Relaxed structures: amorphous SiO2/HfO2 with an oxide layer of 75% Mo and 25% Y

Each slab has the added oxide between SiO2 below and HfO2 above. Learned potentials melted, quenched and relaxed it. DFT then relaxed only its middle, for up to 12 steps.

A slab (Hf24Mo6O117Si24Y2), relaxed in r2SCAN:
173
Lattice="10.5 0 0 0 10.5 0 0 0 30" pbc="T T F"
O 4.412 6.795 5.08
O 7.144 5.593 5.181
O 6.762 8.245 5.22
O 9.366 8.758 5.228
O 7.743 0.365 5.414
O 1.712 7.989 5.41
O 1.966 5.513 5.616
Si 6.051 6.814 5.595
O 9.973 4.476 5.663
Si 2.872 6.86 5.801
Si 7.913 9.271 5.809
O 7.751 3.126 5.959
Si 8.308 4.665 5.985
Si 0.274 8.526 6.048
O 5.55 1.588 6.09
Si 7.18 1.645 6.289
Si 0.908 4.649 6.522
O 0.64 10.018 6.539
O 3.124 0.401 6.641
O 1.903 3.441 7.045
Si 4.538 0.977 7.208
O 5.881 6.712 7.207
O 10.245 7.582 7.248
O 8.402 5.485 7.382
O 3.268 7.054 7.378
Si 1.796 0.036 7.51
O 7.734 9.245 7.457
O 4.245 4.676 7.583
O 7.498 1.3 7.867
O 0.429 5.288 7.954
Si 4.544 6.226 7.965
Si 9.655 6.299 8.033
Si 3.195 3.532 8.057
O 5.365 10.351 8.058
O 4.045 2.17 8.166
O 1.057 1.199 8.405
Si 6.973 10.341 8.416
O 2.264 9.379 8.556
O 9.38 2.503 9.286
O 7.216 4.147 9.386
O 9.248 6.738 9.502
O 2.784 3.873 9.602
O 5.21 6.155 9.625
Si 0.107 1.511 9.709
O 7.391 9.901 9.847
O 3.677 7.984 10.019
Si 2.411 8.994 10.106
Si 8.359 3.305 10.246
Si 6.301 5.037 10.391
O 9.961 0.273 10.519
O 1.106 8.245 10.657
O 0.989 2.353 10.782
O 9.362 4.487 10.942
Si 8.944 6.082 10.939
Si 2.369 3.184 11.03
Si 4.788 7.385 10.99
O 2.848 10.248 11.018
O 5.448 0.502 11.095
O 7.321 6.081 11.133
Si 6.632 9.913 11.263
O 5.925 8.445 11.377
O 7.66 2.604 11.483
O 5.559 4.128 11.451
O 3.494 2.172 11.602
Si 3.978 0.634 11.794
O 9.806 6.82 12.046
Si 9.453 0.099 12.111
O 1.917 4.2 12.198
O 4.346 6.495 12.176
Si 0.501 7.969 12.169
O 7.848 10.187 12.265
O 10.244 9.298 12.647
O 9.77 1.432 12.904
Mo 6.513 3.491 13.099
Y 10.269 3.456 13.06
O 1.665 7.422 13.081
O 4.234 0.165 13.291
Y 2.847 5.754 13.502
O 8.059 4.147 13.599
O 5.348 4.439 13.95
O 6.274 1.918 13.96
O 1.629 10.454 14.322
O 0.672 5.194 14.543
O 0.803 2.563 14.837
Hf 5.179 0.548 15.028
O 6.827 9.706 15.185
Mo 1.763 1.212 15.42
O 3.504 1.684 15.472
O 3.085 6.559 15.617
O 4.077 9.252 15.554
O 9.559 9.209 15.693
Mo 0.242 5.421 16.273
O 9.078 5.157 16.373
Mo 8.059 9.354 16.433
Mo 3.671 7.901 16.569
O 5.549 0.782 17.042
O 0.68 7.031 17.006
O 1.251 0.564 17.067
O 1.093 4.142 17.219
O 5.158 7.306 17.297
O 7.725 7.892 17.473
O 8.098 0.181 17.654
O 2.682 8.503 17.952
Hf 6.381 0.759 18.746
Hf 6.429 7.305 18.942
Hf 1.132 0.687 19.018
O 2.393 2.339 19.008
O 10.361 2.289 19.023
O 7.596 2.638 18.969
O 2.416 5.74 18.988
Hf 1.168 7.414 19.013
O 5.221 2.6 19.102
O 5.244 5.442 19.108
O 7.608 5.466 19.059
O 10.38 5.742 19.069
O 0.156 9.283 19.071
O 5.663 9.289 19.124
Hf 1.245 4.025 19.277
Mo 6.526 4.018 19.656
O 2.788 0.224 20.187
O 8.029 7.705 20.241
O 8.018 0.402 20.294
Hf 3.777 2.208 20.477
Hf 9.068 2.197 20.498
Hf 3.754 5.833 20.494
Hf 9.103 5.846 20.518
O 2.768 7.718 20.461
Hf 4.153 9.261 20.517
Hf 9.261 9.312 20.52
O 2.755 4.029 20.797
O 5.193 0.617 20.946
O 5.279 7.411 20.898
O 10.495 0.59 20.973
O 7.809 3.999 21.004
O 10.395 4.019 20.953
O 10.479 7.471 20.962
O 5.278 3.999 21.063
O 4.076 2.275 22.639
O 9.33 2.273 22.615
O 4.075 5.774 22.638
O 9.329 5.772 22.615
O 4.075 9.273 22.639
O 9.329 9.273 22.615
O 1.358 2.267 22.825
O 6.603 2.276 22.823
O 1.357 5.769 22.822
O 6.603 5.773 22.823
O 1.358 9.269 22.825
O 6.601 9.274 22.825
Hf 0.244 0.518 23.103
Hf 5.488 0.525 23.12
Hf 0.244 4.018 23.1
Hf 5.488 4.024 23.121
Hf 0.243 7.519 23.101
Hf 5.488 7.523 23.121
Hf 2.824 2.267 24.222
Hf 8.08 2.273 24.203
Hf 2.822 5.768 24.22
Hf 8.08 5.772 24.203
Hf 2.824 9.268 24.222
Hf 8.079 9.272 24.203
O 1.675 0.518 24.643
O 4.119 0.522 24.595
O 6.932 0.526 24.638
O 9.371 0.523 24.571
O 1.676 4.018 24.638
O 4.119 4.022 24.596
O 6.934 4.025 24.639
O 9.374 4.02 24.571
O 1.675 7.517 24.639
O 4.119 7.519 24.596
O 6.934 7.523 24.637
O 9.373 7.523 24.57

A slab (Hf24Mo6O117Si24Y2), relaxed in r2SCAN:
173
Lattice="10.5 0 0 0 10.5 0 0 0 31" pbc="T T F"
O 4.008 6.889 5.494
O 0.987 2.714 5.632
O 1.86 5.415 5.62
O 1.375 8.033 5.677
O 0.278 0.039 5.824
O 5.607 4.732 5.864
O 6.736 7.254 5.878
O 9.162 8.438 6.032
Si 2.464 6.873 6.09
O 5.872 1.86 6.215
Si 5.41 6.345 6.188
Si 0.933 4.253 6.253
Si 0.179 8.973 6.331
O 9.908 4.815 6.359
Si 1.073 1.298 6.483
O 6.916 9.828 6.477
O 2.594 0.757 6.704
Si 6.163 3.413 6.681
O 7.766 3.491 6.7
Si 7.649 8.38 6.669
Si 6.219 0.589 7.212
Si 8.824 4.387 7.499
O 2.664 7.051 7.71
O 1.383 4.031 7.783
O 5.21 6.527 7.786
O 4.829 0.07 7.908
O 0.377 8.959 7.929
O 0.527 1.597 8.013
Si 3.307 0.58 8.159
O 5.564 3.476 8.182
O 8.032 5.595 8.179
O 7.292 1.156 8.324
O 7.77 8.082 8.28
Si 3.836 6.4 8.637
O 9.531 3.603 8.739
O 3.392 2.081 8.782
Si 0.557 3.048 8.761
O 3.46 4.846 8.76
Si 4.21 3.451 9.046
O 2.446 10.055 9.122
Si 7.892 6.793 9.244
Si 1.021 9.342 9.359
Si 7.389 1.144 9.943
O 4.057 7.145 10.029
O 9.239 6.798 10.12
O 1.268 3.051 10.191
O 6.643 6.623 10.241
O 0.144 10.427 10.182
O 1.041 8.008 10.302
O 5.88 0.985 10.519
O 8.121 10.31 10.474
O 8.127 2.418 10.655
O 3.977 3.397 10.725
Si 5.362 7.265 11.015
Si 10.273 7.443 11.172
O 5.688 8.848 11.211
Si 2.448 3.177 11.299
Si 9.506 10.232 11.315
Si 5.377 10.365 11.573
O 3.806 0.151 11.693
O 9.539 8.712 11.903
Si 8.898 2.535 12.104
O 10.032 3.701 12.226
O 2.13 4.511 12.214
O 0.204 6.303 12.229
O 9.514 1.024 12.334
O 2.202 1.952 12.331
O 5.048 6.507 12.367
O 1.222 9.816 12.561
Si 0.583 4.83 12.803
O 6.139 0.2 13.032
Mo 2.507 0.231 13.087
O 7.765 2.899 13.196
Y 4.27 5.187 13.744
O 3.548 9.382 13.825
O 4.386 2.226 14.036
O 0.774 4.789 14.381
Mo 5.622 1.14 14.531
O 6.123 4.526 14.514
Si 7.387 3.581 14.644
O 1.978 0.748 14.842
O 3.783 6.676 15.153
O 6.825 2.145 15.41
O 8.646 4.018 15.487
Hf 3.939 8.513 15.587
O 4.942 0.026 15.672
O 10.156 10.1 15.925
Y 0.049 4.168 16.274
Mo 1.031 0.38 16.429
O 2.373 9.242 16.53
O 0.558 2.078 16.687
O 7.2 10.022 16.953
O 2.384 4.617 17.222
O 8.268 6.513 17.499
O 4.802 8.525 17.475
Mo 6.171 9.667 18.241
O 1.298 0.012 18.298
O 2.527 7.147 18.389
O 9.707 4.495 18.515
O 4.305 0.285 18.569
Hf 2.978 9.237 18.602
Mo 2.742 5.429 18.71
Mo 8.731 6.043 19.047
O 7.031 8.562 19.205
O 6.643 0.765 19.457
O 4.304 5.109 19.488
O 9.473 1.526 19.619
O 1.441 4.784 19.811
O 9.541 7.512 19.76
O 7.315 5.518 20.021
O 1.386 2.051 20.234
Hf 10.197 3.3 20.245
O 4.446 8.996 20.232
Hf 0.494 0.218 20.299
O 1.86 9.147 20.36
Hf 4.814 0.664 20.584
O 4.041 2.392 20.787
Hf 7.871 1.137 20.96
O 9.724 5.263 21.006
O 9.099 10.041 21.103
O 8.394 3.077 21.33
O 2.789 6.665 21.262
Hf 4.457 5.359 21.636
Hf 9.245 8.169 21.719
Hf 1.241 5.478 21.772
Hf 3.46 8.58 21.83
O 3.394 0.187 21.987
O 6.276 0.486 22.043
Hf 2.459 2.117 21.992
Hf 7.891 5.042 22.02
O 2.898 4.208 22.146
O 0.808 0.518 22.223
O 0.574 3.531 22.204
O 6.011 4.195 22.175
O 7.823 7.038 22.212
O 5.058 7.197 22.254
O 0.442 7.297 22.295
O 4.285 1.981 23.867
O 9.535 1.985 23.856
O 4.285 5.481 23.867
O 9.539 5.486 23.853
O 4.281 8.988 23.868
O 9.535 8.995 23.853
O 1.566 1.986 24.059
O 6.813 1.983 24.061
O 1.567 5.483 24.055
O 6.813 5.486 24.053
O 1.564 8.987 24.06
O 6.811 8.986 24.055
Hf 0.45 0.237 24.341
Hf 0.452 3.733 24.338
Hf 5.699 3.733 24.348
Hf 0.454 7.235 24.336
Hf 5.698 7.235 24.348
Hf 5.696 0.234 24.351
Hf 8.29 1.983 25.444
Hf 8.289 5.486 25.438
Hf 8.288 8.986 25.439
Hf 3.036 1.982 25.453
Hf 3.035 5.48 25.451
Hf 3.034 8.984 25.454
O 4.332 0.233 25.829
O 9.584 0.237 25.816
O 4.333 3.73 25.823
O 9.583 3.736 25.809
O 4.333 7.233 25.824
O 9.586 7.238 25.806
O 1.889 0.235 25.874
O 7.142 0.232 25.872
O 1.888 3.735 25.875
O 7.143 3.738 25.869
O 1.891 7.232 25.869
O 7.144 7.236 25.867

A slab (Hf24Mo6O117Si24Y2), relaxed in r2SCAN:
173
Lattice="10.5 0 0 0 10.5 0 0 0 30" pbc="T T F"
O 7.545 0.778 5.008
O 10.329 0.141 5.124
O 1.851 8.677 5.236
O 4.796 1.503 5.352
O 2.276 0.732 5.502
O 6.737 3.185 5.52
O 2.401 5.958 5.454
Si 8.825 0.057 5.737
O 4.416 7.71 5.737
O 8.548 8.969 5.732
Si 6.364 1.635 5.765
Si 1.202 10.078 5.83
O 6.147 5.694 5.932
Si 2.773 7.508 5.89
O 2.776 3.269 6.012
Si 3.366 1.736 6.119
Si 2.027 4.667 6.422
O 0.393 4.509 6.468
Si 6.69 4.343 6.633
O 9.346 6.672 6.673
Si 5.548 6.995 6.694
Si 8.456 7.984 6.998
O 8.212 4.478 7.175
O 6.854 7.806 7.206
O 8.913 0.657 7.269
O 6.475 1.238 7.348
Si 9.656 5.201 7.284
O 0.888 9.844 7.42
O 2.497 7.604 7.489
O 3.584 1.217 7.635
O 5.593 3.934 7.775
O 2.55 5.073 7.91
O 4.798 6.534 8.054
Si 7.773 1.135 8.331
O 9.142 8.653 8.302
Si 3.217 6.475 8.4
Si 0.05 9.358 8.722
O 10.115 5.268 8.831
O 8.236 2.55 8.989
Si 3.948 1.047 9.185
Si 5.274 3.685 9.342
O 7.44 0.243 9.639
O 5.155 2.079 9.581
O 0.839 8.268 9.636
O 10.273 0.082 9.767
O 4.436 10.092 9.753
O 3.079 6.829 9.93
O 2.592 1.416 9.992
O 3.908 4.241 9.961
O 6.575 4.319 10.091
Si 7.836 3.348 10.339
Si 10.37 5.037 10.411
O 1.354 4.451 10.656
O 9.122 4.104 10.948
Si 7.361 0.65 11.225
Si 2.871 4.269 11.226
O 10.23 6.436 11.192
Si 0.572 7.809 11.183
Si 10.239 0.015 11.407
Si 4.638 9.808 11.371
O 7.282 2.291 11.463
Si 3.319 7.074 11.506
Si 2.469 1.366 11.623
O 4.467 8.215 11.7
O 6.126 10.312 11.825
O 8.79 0.461 11.949
O 10.264 8.983 11.905
O 0.957 0.909 11.971
O 1.93 7.681 12.032
O 3.542 0.249 12.123
O 2.887 2.884 12.081
O 3.418 5.549 12.094
O 0.124 3.38 13.131
Y 8.332 3.406 13.77
O 6.606 4.413 14.121
O 9.209 5.45 14.517
O 7.428 1.523 14.601
O 2.888 9.2 14.665
O 1.838 1.812 14.785
Mo 0.766 3.134 14.756
O 3.774 6.283 14.798
O 4.956 0.225 15.134
O 1.573 4.707 15.347
O 0.825 7.175 15.501
O 9.733 2.802 15.555
Y 5.468 4.878 15.741
Mo 6.217 1.26 15.847
Mo 9.699 6.434 15.867
Mo 2.535 6.271 15.997
Mo 3.809 9.347 16.07
O 8.489 7.686 16.204
O 5.411 8.369 16.262
O 5.486 2.768 16.362
O 2.909 7.797 16.91
O 3.339 5.224 17.217
O 6.787 5.679 17.184
O 3.155 10.484 17.244
O 6.85 0.419 17.251
O 9.997 5.433 17.259
Hf 6.811 7.685 17.541
O 10.001 10.264 17.806
O 5.431 6.932 18.89
O 7.625 8.936 18.896
O 1.358 1.354 19.052
O 4.906 1.436 19.098
O 1.38 6.572 19.066
O 8.39 6.59 19.081
O 8.426 4.024 19.225
O 1.409 4.097 19.151
O 4.915 4.285 19.225
O 4.896 9.441 19.16
O 1.484 9.428 19.312
Hf 3.227 0.171 19.439
Hf 6.589 0.219 19.427
Mo 10.38 0.233 19.37
O 8.547 1.008 19.41
Hf 3.06 5.304 19.369
Hf 6.736 5.313 19.467
Hf 10.142 5.406 19.45
Hf 4.92 2.797 20.647
Hf 1.476 7.941 20.613
Hf 5.006 8.043 20.639
Hf 8.335 7.985 20.629
Hf 8.452 2.669 20.71
Hf 1.429 2.779 20.684
O 3.297 6.868 20.656
O 9.984 9.468 20.827
O 3.147 1.641 20.871
O 10.265 1.643 20.928
O 6.645 1.656 20.892
O 10.155 6.918 20.863
O 6.695 6.801 21
O 6.67 4.116 21.137
O 3.132 4.173 21.099
O 10.198 4.178 21.121
O 3.237 9.384 21.117
O 6.676 9.438 21.133
O 1.423 3.025 22.781
O 4.924 3.024 22.779
O 8.426 3.026 22.777
O 1.416 8.276 22.774
O 4.925 8.274 22.774
O 8.435 8.276 22.774
O 1.423 0.303 22.968
O 4.924 0.299 22.969
O 8.426 0.303 22.965
O 4.922 5.549 22.971
O 1.421 5.55 22.97
O 8.423 5.552 22.966
Hf 3.17 4.435 23.264
Hf 6.674 4.436 23.261
Hf 10.171 4.433 23.261
Hf 3.171 9.689 23.257
Hf 6.676 9.687 23.255
Hf 10.174 9.684 23.259
Hf 1.423 1.769 24.363
Hf 4.924 1.771 24.36
Hf 8.426 1.769 24.359
Hf 1.42 7.023 24.358
Hf 4.923 7.022 24.357
Hf 8.425 7.022 24.356
O 3.174 3.064 24.736
O 6.675 3.064 24.732
O 10.169 3.062 24.735
O 3.17 8.315 24.725
O 6.676 8.314 24.725
O 10.174 8.313 24.736
O 3.173 0.623 24.784
O 6.675 0.622 24.783
O 10.174 0.619 24.786
O 3.172 5.875 24.786
O 6.674 5.874 24.784
O 10.171 5.87 24.786

A slab (Hf24Mo6O117Si24Y2), relaxed in r2SCAN:
173
Lattice="10.5 0 0 0 10.5 0 0 0 30" pbc="T T F"
O 3.939 5.173 5.105
O 6.318 6.711 5.082
O 1.421 1.264 5.336
O 8.316 8.392 5.261
O 9.181 1.003 5.402
O 1.202 4.577 5.401
O 3.978 0.631 5.537
O 0.269 9.429 5.537
O 8.992 4.563 5.599
O 10.44 6.802 5.608
O 5.67 9.144 5.569
O 6.534 1.057 5.761
Si 5.37 5.598 5.774
Si 6.825 8.054 5.844
Si 0.126 0.5 5.92
O 6.305 4.277 5.93
Si 2.709 4.539 5.993
Si 9.786 8.22 5.967
Si 10.389 5.257 6.081
Si 5.329 0.082 6.211
Si 2.78 1.459 6.205
O 3.137 3.019 6.29
Si 7.97 1.132 6.484
Si 7.769 4.099 6.589
O 8.038 2.604 7.119
O 4.993 6.322 7.175
O 2.613 5.385 7.377
O 0.086 0.824 7.532
O 7.034 8.044 7.473
O 9.595 8.329 7.583
O 8.042 10.459 7.596
O 2.591 0.856 7.706
O 10.423 5.112 7.716
O 5.168 0.045 7.834
O 7.86 4.992 7.938
Si 3.793 6.082 8.218
Si 8.206 8.943 8.161
Si 1.27 0.757 8.633
Si 9.235 4.966 8.808
O 3.526 7.512 8.908
Si 5.278 0.215 9.431
O 1.349 9.868 9.409
O 9.387 3.562 9.537
O 3.841 5.051 9.545
O 0.971 1.974 9.629
O 8.406 8.9 9.742
O 6.69 0.834 9.943
O 4.064 1.09 10.024
O 9.238 6.059 10
O 5.107 9.266 10.094
Si 4.038 8.095 10.339
Si 10.233 2.588 10.48
O 9.147 1.449 10.826
Si 3.428 4.55 11.045
Si 1.527 9.629 10.999
O 2.954 3.028 11.137
O 4.933 7.039 11.14
Si 7.679 0.951 11.23
O 2.71 8.539 11.154
Si 8.962 8.925 11.273
Si 3.324 1.497 11.402
O 7.117 5.49 11.485
Si 8.635 6.04 11.522
O 0.054 9.197 11.505
O 2.059 0.507 11.698
O 0.339 3.284 11.775
O 2.143 5.336 11.78
O 4.706 4.675 12.035
O 8.603 7.563 12.017
O 8.017 10.037 11.953
Si 5.689 5.962 12.061
O 6.914 1.783 12.394
O 9.521 5.225 12.585
O 4.299 1.394 12.691
Mo 0.828 4.739 12.985
O 5.855 6.558 13.562
O 3.225 7.336 13.557
Mo 5.806 0.9 13.685
O 5.531 9.739 13.703
O 1.387 3.532 14.104
O 0.795 5.941 14.336
O 7.661 0.533 14.59
Mo 4.373 6.894 14.703
O 9.739 8.86 14.678
O 0.008 1.107 15.22
O 5.364 1.623 15.229
O 3.77 5.347 15.298
Mo 9.157 10.386 15.3
O 4.116 8.186 15.933
Y 1.862 4.801 16.093
O 6.037 6.519 16.216
O 3.404 0.176 16.452
Hf 1.582 1.04 16.524
O 2.553 2.806 16.628
O 6.431 9.299 16.657
Y 10.37 7.92 16.834
O 1.26 9.533 17.031
O 9.04 9.908 16.962
Hf 5.265 0.632 17.114
O 2.079 6.907 17.224
O 8.239 7.007 17.337
O 7.169 1.558 17.427
Mo 6.482 7.703 17.399
Hf 3.07 8.836 17.584
O 1.138 1.549 18.336
O 1.757 4.617 18.352
O 4.611 1.887 18.497
O 4.862 7.279 18.511
O 4.62 9.858 18.548
Hf 2.799 2.876 18.753
O 9.515 4.763 19.007
O 10.171 7.712 18.967
Mo 7.683 1.709 19.126
O 4.215 4.476 19.07
Hf 2.967 6.116 19.096
O 9.319 1.126 19.224
O 7.141 8.152 19.24
Hf 8.608 6.424 19.41
O 2.463 8.194 19.478
O 7.144 3.311 19.757
O 6.716 0.54 19.98
O 2.602 0.706 20.15
Hf 4.523 0.702 20.301
Hf 0.597 1.147 20.46
O 1.744 3.031 20.457
Hf 0.327 4.434 20.514
O 6.906 5.963 20.451
Hf 5.639 7.75 20.527
Hf 5.577 4.376 20.575
O 1.712 6.009 20.613
Hf 0.783 7.935 20.602
O 4.421 6.186 20.997
O 10.457 9.743 20.958
O 4.616 2.64 21.075
O 9.848 2.705 21.118
O 9.755 6.338 21.098
O 4.652 9.398 21.131
O 0.549 0.904 22.717
O 5.799 0.904 22.719
O 0.549 4.413 22.715
O 5.8 4.409 22.719
O 0.551 7.911 22.716
O 5.8 7.91 22.719
O 3.272 0.914 22.913
O 8.521 0.915 22.912
O 3.272 4.413 22.913
O 8.521 4.413 22.911
O 3.272 7.912 22.912
O 8.523 7.912 22.912
Hf 4.386 2.664 23.205
Hf 9.635 2.665 23.202
Hf 4.387 6.164 23.202
Hf 9.638 6.163 23.2
Hf 4.388 9.663 23.202
Hf 9.638 9.663 23.2
Hf 1.801 0.91 24.301
Hf 7.052 0.911 24.303
Hf 1.801 4.412 24.301
Hf 7.052 4.412 24.303
Hf 1.801 7.912 24.301
Hf 7.053 7.911 24.302
O 0.509 2.664 24.671
O 2.949 2.662 24.729
O 5.759 2.662 24.677
O 8.2 2.664 24.729
O 0.508 6.165 24.673
O 2.949 6.162 24.727
O 5.759 6.166 24.675
O 8.201 6.161 24.727
O 0.508 9.663 24.673
O 2.949 9.662 24.726
O 5.759 9.664 24.675
O 8.2 9.662 24.725

A slab (Hf24Mo6O117Si24Y2), relaxed in r2SCAN:
173
Lattice="10.5 0 0 0 10.5 0 0 0 31" pbc="T T F"
O 1.486 5.811 5.419
O 1.448 0.438 5.713
O 2.027 2.975 5.675
O 0.643 8.482 5.775
O 9.312 0.175 6.093
O 3.98 1.221 6.09
Si 1.259 4.335 6.132
O 10.128 4.132 6.172
O 6.756 0.891 6.256
Si 1.515 7.2 6.328
O 5.111 9.277 6.336
Si 0.287 9.986 6.335
Si 2.407 1.551 6.408
O 3.102 7.544 6.542
Si 5.26 0.381 6.661
Si 8.188 0.898 7.068
Si 4.492 8.036 7.22
O 7.865 5.227 7.348
O 8.543 2.497 7.394
Si 9.067 4.085 7.427
O 5.612 6.841 7.415
O 1.867 4.511 7.635
O 0.76 6.857 7.734
O 2.063 1.444 8.039
O 0.387 9.993 7.958
Si 6.961 6.324 8.214
O 5.217 0.581 8.261
O 8.077 10.421 8.413
Si 0.943 5.465 8.555
O 7.754 7.709 8.647
O 10.018 4.666 8.678
O 4.125 8.691 8.676
Si 0.948 0.635 8.959
Si 7.735 9.14 9.344
Si 4.861 9.972 9.37
O 6.51 5.604 9.588
O 10.498 1.739 9.661
O 1.49 5.796 10.026
O 6.271 9.406 9.99
O 1.576 10.263 10.171
O 8.898 8.813 10.41
O 4.155 0.28 10.575
Si 9.908 1.848 11.181
Si 6.311 5.669 11.19
O 2.829 8.166 11.236
O 8.883 3.088 11.261
O 9.021 0.556 11.483
O 4.868 6.344 11.49
Si 1.823 9.412 11.523
Si 1.189 5.516 11.59
O 6.446 4.133 11.743
O 1.275 3.938 11.81
Si 9.316 9.514 11.77
O 7.559 6.466 11.905
O 10.217 6.049 11.992
Si 3.847 0.728 12.101
O 0.344 9.07 12.124
Si 3.608 7.092 12.212
O 3.213 2.221 12.253
O 0.547 1.699 12.352
Si 7.751 3.407 12.399
O 2.383 6.068 12.526
O 2.64 10.276 12.633
Si 1.747 2.722 12.738
Si 8.828 5.998 12.826
O 5.176 0.573 12.979
O 8.286 9.156 12.975
O 7.363 2.064 13.181
O 8.486 4.504 13.367
O 4.11 7.732 13.583
O 9.024 6.966 14.118
Mo 6.463 0.838 14.348
O 1.768 3.082 14.341
Mo 8.809 8.72 14.742
O 7.997 0.126 15.058
O 10.376 9.287 15.141
O 5.635 9.77 15.209
O 5.933 2.027 15.397
Hf 4.15 8.362 15.451
O 2.254 8.933 15.736
Mo 2.028 3.622 16.135
O 7.92 8.33 16.166
O 1.525 5.263 16.409
O 3.697 3.547 16.59
O 4.377 6.823 16.564
O 2.469 0.71 16.788
Mo 1.058 9.356 17.026
O 1.071 2.754 17.328
O 0.496 7.752 17.342
O 10.098 0.093 17.382
O 4.354 9.337 17.401
Y 6.66 9.732 17.427
O 9.364 5.715 17.502
O 5.337 1.164 17.696
O 6.387 5.323 17.844
Mo 3.707 0.465 18.028
O 7.699 3.118 18.137
Y 5.291 3.339 18.423
Mo 8.075 4.825 18.375
O 6.429 7.972 18.407
Hf 0.791 5.952 18.509
Hf 4.898 6.816 18.511
O 1.841 9.569 18.598
Si 9.471 0.04 18.895
O 7.892 0.475 19.028
O 3.346 2.162 19.038
O 2.599 7.103 19.041
O 2.17 4.563 19.123
O 10.112 4.103 19.261
O 9.605 9.037 19.377
Hf 1.25 2.793 19.519
O 4.621 5.08 19.729
O 3.85 10.272 19.75
O 10.188 1.183 19.874
O 7.95 5.154 20.096
O 5.861 2.259 20.335
O 0.087 6.579 20.252
O 4.693 7.909 20.372
Hf 2.714 8.432 20.56
O 1.964 1.406 20.935
Hf 7.559 1.371 20.885
Hf 3.077 4.871 21.009
O 7.484 8.23 21.02
Hf 4.181 1.274 21.224
Hf 9.463 8.169 21.197
O 1.108 3.923 21.291
Hf 9.707 4.74 21.283
O 0.925 9.235 21.403
O 6.109 0.141 21.561
Hf 5.813 8.701 21.748
Hf 0.412 0.579 21.771
O 8.654 2.922 21.788
O 2.917 6.674 21.845
O 8.918 10.309 21.843
O 3.647 3.136 21.9
O 3.594 9.883 22.027
O 8.916 6.423 22.07
O 4.746 1.286 23.574
O 9.993 1.296 23.562
O 4.75 4.788 23.572
O 9.995 4.793 23.566
O 4.75 8.281 23.577
O 9.998 8.29 23.567
O 2.22 1.281 23.758
O 7.466 1.296 23.766
O 2.22 4.781 23.76
O 7.468 4.798 23.771
O 2.224 8.28 23.765
O 7.468 8.293 23.769
Hf 8.581 10.045 24.049
Hf 3.336 3.033 24.052
Hf 8.582 3.045 24.051
Hf 3.338 6.529 24.055
Hf 8.584 6.544 24.055
Hf 3.336 10.032 24.057
Hf 0.746 1.284 25.146
Hf 0.747 4.781 25.15
Hf 5.998 1.291 25.16
Hf 5.997 4.791 25.162
Hf 0.748 8.282 25.151
Hf 5.999 8.288 25.164
O 4.703 3.041 25.529
O 9.954 3.041 25.522
O 4.7 6.533 25.537
O 9.952 6.539 25.528
O 4.7 10.038 25.535
O 9.95 10.045 25.52
O 1.895 3.03 25.573
O 7.146 3.042 25.582
O 1.893 6.528 25.574
O 7.146 6.545 25.588
O 1.891 10.031 25.574
O 7.143 10.042 25.579
